Relaxed surfaces of VGa3 (I4/mmm)

Miller indices refer to the conventional cell with roughly a = 3.7 Å, c = 8.5 Å. A slab's termination, or an adsorbate's site, needn't be the most stable one. Unless it was free, the lattice is the bulk crystal's, which may come from another functional.

A (112) slab (12 Ga and 4 V atoms), relaxed in RPBE:
16
Lattice="5.0574 0 0 0 5.3391 0 0 0 21.362" pbc="T T F"
Ga 0.008 2.67 6.962
Ga 2.541 1.281 7.188
Ga 2.541 4.058 7.188
V 4.979 0 7.459
Ga 1.072 1.355 9.5
V 3.633 2.67 9.493
Ga 1.072 3.984 9.5
Ga 3.544 0 9.591
Ga 2.343 2.67 11.771
V 2.255 0 11.869
Ga 4.815 1.315 11.862
Ga 4.815 4.024 11.862
V 0.908 2.67 13.903
Ga 3.346 1.389 14.174
Ga 3.346 3.95 14.174
Ga 0.822 0 14.4

A (112) slab with H added as an adsorbate (12 Ga, 1 H and 4 V atoms), relaxed in RPBE with the first 8 atoms held:
17
Lattice="5.0574 0 0 0 5.3391 0 0 0 21.362" pbc="T T F"
Ga 0.008 2.67 5.712
Ga 2.541 1.281 5.938
Ga 2.541 4.058 5.938
V 4.979 0 6.209
V 3.633 2.67 8.243
Ga 3.544 0 8.341
Ga 1.072 1.355 8.25
Ga 1.072 3.984 8.25
Ga 2.326 2.649 10.512
Ga 4.838 4.021 10.544
Ga 4.779 1.318 10.634
V 2.243 5.324 10.675
V 0.957 2.794 12.676
Ga 3.446 3.988 12.779
Ga 3.338 1.432 13.044
Ga 0.78 0.095 13.154
H 1.292 3.784 14.107

A (112) slab with H added as an adsorbate (12 Ga, 1 H and 4 V atoms), relaxed in RPBE with the first 8 atoms held:
17
Lattice="5.0574 0 0 0 5.3391 0 0 0 21.362" pbc="T T F"
Ga 0.008 2.67 5.712
Ga 2.541 1.281 5.938
Ga 2.541 4.058 5.938
V 4.979 0 6.209
V 3.633 2.67 8.243
Ga 3.544 0 8.341
Ga 1.072 1.355 8.25
Ga 1.072 3.984 8.25
Ga 2.345 2.668 10.522
V 2.253 0.001 10.625
Ga 4.817 1.311 10.62
Ga 4.823 4.029 10.604
V 0.932 2.686 12.707
Ga 3.356 1.397 12.927
Ga 3.369 3.961 12.893
Ga 0.796 0.006 13.203
H 0.967 2.741 14.387
